Relaxed structures: Fm-3m CdO(100) on P2/c ScNbO4(11-1)

4 cells of CdO(100) on 1 of ScNbO4(11-1), with [01-1] along [101]; the film is strained by +4.8% and −0.1% in the plane and −1.9% along its normal. The learned potential PET-MAD placed the film on the substrate, for up to three pairs of terminations. DFT then relaxed up to 6 Å on each side of the interface, with the rest of the substrate held and the rest of the film rigid, and the same atoms of each slab alone.

The interface (40 Cd, 14 Nb, 96 O and 14 Sc atoms), relaxed in r2SCAN+rVV10:
164
Lattice="6.9374 0 0 3.275 6.683 0 0 0 56" pbc="T T F"
O 3.676 4.515 6.723
O 6.362 4.607 6.83
O 8.738 6.64 6.951
O 1.509 0.432 7.492
O 3.751 2.01 7.601
Sc 6.82 6.512 7.584
Nb 5.195 3.457 7.701
Nb 3.242 5.956 7.805
Sc 1.8 2.49 8.064
O 6.637 2.402 8.446
O 8.824 4.45 8.727
O 4.72 4.608 9.062
O 7.008 6.408 9.599
O 9.801 6.533 9.752
O 1.929 1.854 9.995
Sc 6.802 1.718 10.507
Nb 8.487 5.074 10.535
O 4.78 2.274 10.657
O 7.029 3.9 10.848
Nb 3.378 1.084 10.983
Sc 5.022 4.442 11.054
O 2.957 4.296 11.507
O 5.191 6.354 11.739
O 8.01 6.451 11.917
O 7.026 1.6 12.604
O 2.904 1.714 12.787
O 5.165 3.748 13.031
Nb 1.497 0.266 13.562
Sc 3.134 3.612 13.559
O 8.041 4.146 13.67
O 3.334 5.773 13.851
Nb 6.603 2.97 13.959
Sc 8.24 6.307 13.962
O 6.209 6.171 14.49
O 5.195 1.523 14.734
O 1.073 1.636 14.916
O 3.364 3.468 15.604
O 6.179 3.582 15.786
O 8.44 5.616 16.03
Nb 4.772 2.134 16.561
Sc 6.409 5.48 16.558
O 4.378 6.014 16.669
O 3.334 0.958 16.85
Sc 1.303 1.492 16.961
Nb 2.94 4.838 16.958
O 6.209 1.356 17.489
O 8.47 3.391 17.733
O 4.348 3.504 17.915
O 6.639 5.336 18.603
O 9.454 5.45 18.785
O 1.502 0.801 19.029
Sc 6.409 0.665 19.557
Nb 8.047 4.002 19.56
O 4.378 1.199 19.668
O 6.609 2.826 19.849
Nb 2.94 0.024 19.957
Sc 4.578 3.36 19.96
O 2.547 3.224 20.488
O 4.808 5.259 20.732
O 7.623 5.372 20.914
O 6.642 0.536 21.583
O 2.516 0.626 21.784
O 4.758 2.708 22.018
Sc 2.727 2.545 22.508
Nb 4.371 5.843 22.549
O 7.647 3.094 22.636
Nb 6.208 1.916 22.925
O 2.895 4.73 22.864
Sc 7.79 5.208 22.996
O 5.763 5.072 23.551
O 4.754 0.455 23.677
O 0.696 0.581 23.856
O 3.014 2.495 24.523
O 5.918 2.443 24.768
O 7.993 4.597 25.14
Nb 4.257 1.026 25.48
Sc 5.919 4.326 25.714
Sc 0.687 0.521 25.839
O 3.944 5.069 25.855
Nb 2.513 3.704 25.985
O 6.069 6.618 25.956
O 5.657 0.275 26.46
O 1.274 2.307 26.592
O 4.159 2.542 26.691
O 6.216 4.208 27.809
O 2.606 4.156 28.035
Cd 8.02 5.62 28.337
Cd 5.482 2.087 28.441
Cd 4.559 5.394 28.49
Cd 1.964 2.024 28.65
O 7.16 0.583 28.724
O 3.69 0.699 28.853
O 5.23 2.337 30.825
O 4.982 5.463 30.844
Cd 6.9 0.523 30.892
O 1.693 2.313 30.895
Cd 3.329 3.883 30.887
Cd 6.823 3.914 30.87
O 8.48 5.471 30.867
Cd 3.49 0.511 30.95
O 3.444 0.545 33.165
O 6.912 0.545 33.165
Cd 1.661 2.215 33.165
Cd 5.13 2.215 33.165
O 3.347 3.886 33.165
O 6.816 3.886 33.165
Cd 5.033 5.557 33.165
Cd 8.502 5.557 33.165
Cd 3.444 0.545 35.472
Cd 6.912 0.545 35.472
O 1.661 2.215 35.472
O 5.13 2.215 35.472
Cd 3.347 3.886 35.472
Cd 6.816 3.886 35.472
O 5.033 5.557 35.472
O 8.502 5.557 35.472
O 3.444 0.545 37.78
O 6.912 0.545 37.78
Cd 1.661 2.215 37.78
Cd 5.13 2.215 37.78
O 3.347 3.886 37.78
O 6.816 3.886 37.78
Cd 5.033 5.557 37.78
Cd 8.502 5.557 37.78
Cd 3.444 0.545 40.087
Cd 6.912 0.545 40.087
O 1.661 2.215 40.087
O 5.13 2.215 40.087
Cd 3.347 3.886 40.087
Cd 6.816 3.886 40.087
O 5.033 5.557 40.087
O 8.502 5.557 40.087
O 3.444 0.545 42.394
O 6.912 0.545 42.394
Cd 1.661 2.215 42.394
Cd 5.13 2.215 42.394
O 3.347 3.886 42.394
O 6.816 3.886 42.394
Cd 5.033 5.557 42.394
Cd 8.502 5.557 42.394
Cd 3.444 0.545 44.701
Cd 6.912 0.545 44.701
O 1.661 2.215 44.701
O 5.13 2.215 44.701
Cd 3.347 3.886 44.701
Cd 6.816 3.886 44.701
O 5.033 5.557 44.701
O 8.502 5.557 44.701
O 3.443 0.545 46.984
O 6.912 0.545 46.984
Cd 1.66 2.214 46.992
Cd 5.129 2.214 46.992
O 3.346 3.886 46.984
O 6.815 3.886 46.984
Cd 5.032 5.555 46.992
Cd 8.501 5.555 46.992
Cd 3.444 0.543 49.267
Cd 6.912 0.543 49.267
O 1.658 2.215 49.285
O 5.126 2.215 49.285
Cd 3.347 3.885 49.267
Cd 6.816 3.885 49.267
O 5.029 5.556 49.285
O 8.498 5.556 49.285

The strained slab of Fm-3m CdO(100) alone (40 Cd and 40 O atoms), relaxed in r2SCAN+rVV10:
80
Lattice="6.9374 0 0 3.275 6.683 0 0 0 34.56" pbc="T T F"
O 3.176 0.602 6.922
O 6.644 0.602 6.921
Cd 1.593 2.227 6.944
Cd 5.062 2.227 6.944
O 3.526 3.911 6.922
O 6.995 3.91 6.921
Cd 5.034 5.561 6.943
Cd 8.502 5.561 6.943
Cd 3.394 0.571 9.223
Cd 6.862 0.571 9.223
O 1.618 2.244 9.233
O 5.087 2.244 9.233
Cd 3.32 3.908 9.225
Cd 6.789 3.908 9.225
O 4.995 5.584 9.233
O 8.463 5.584 9.232
O 3.405 0.571 11.516
O 6.874 0.571 11.516
Cd 1.622 2.241 11.516
Cd 5.091 2.241 11.516
O 3.308 3.912 11.516
O 6.777 3.912 11.516
Cd 4.994 5.583 11.516
Cd 8.463 5.583 11.516
Cd 3.405 0.571 13.823
Cd 6.874 0.571 13.823
O 1.622 2.241 13.823
O 5.091 2.241 13.823
Cd 3.308 3.912 13.823
Cd 6.777 3.912 13.823
O 4.994 5.583 13.823
O 8.463 5.583 13.823
O 3.405 0.571 16.13
O 6.874 0.571 16.13
Cd 1.622 2.241 16.13
Cd 5.091 2.241 16.13
O 3.308 3.912 16.13
O 6.777 3.912 16.13
Cd 4.994 5.583 16.13
Cd 8.463 5.583 16.13
Cd 3.405 0.571 18.437
Cd 6.874 0.571 18.437
O 1.622 2.241 18.437
O 5.091 2.241 18.437
Cd 3.308 3.912 18.437
Cd 6.777 3.912 18.437
O 4.994 5.583 18.437
O 8.463 5.583 18.437
O 3.405 0.571 20.744
O 6.874 0.571 20.744
Cd 1.622 2.241 20.744
Cd 5.091 2.241 20.744
O 3.308 3.912 20.744
O 6.777 3.912 20.744
Cd 4.994 5.583 20.744
Cd 8.463 5.583 20.744
Cd 3.405 0.571 23.051
Cd 6.874 0.571 23.051
O 1.622 2.241 23.051
O 5.091 2.241 23.051
Cd 3.308 3.912 23.051
Cd 6.777 3.912 23.051
O 4.994 5.583 23.051
O 8.463 5.583 23.051
O 3.404 0.571 25.334
O 6.873 0.571 25.334
Cd 1.622 2.24 25.342
Cd 5.09 2.24 25.342
O 3.308 3.912 25.334
O 6.776 3.912 25.334
Cd 4.993 5.581 25.342
Cd 8.462 5.581 25.342
Cd 3.405 0.569 27.617
Cd 6.874 0.569 27.617
O 1.619 2.241 27.635
O 5.088 2.241 27.635
Cd 3.308 3.911 27.617
Cd 6.777 3.911 27.617
O 4.991 5.582 27.635
O 8.46 5.582 27.635
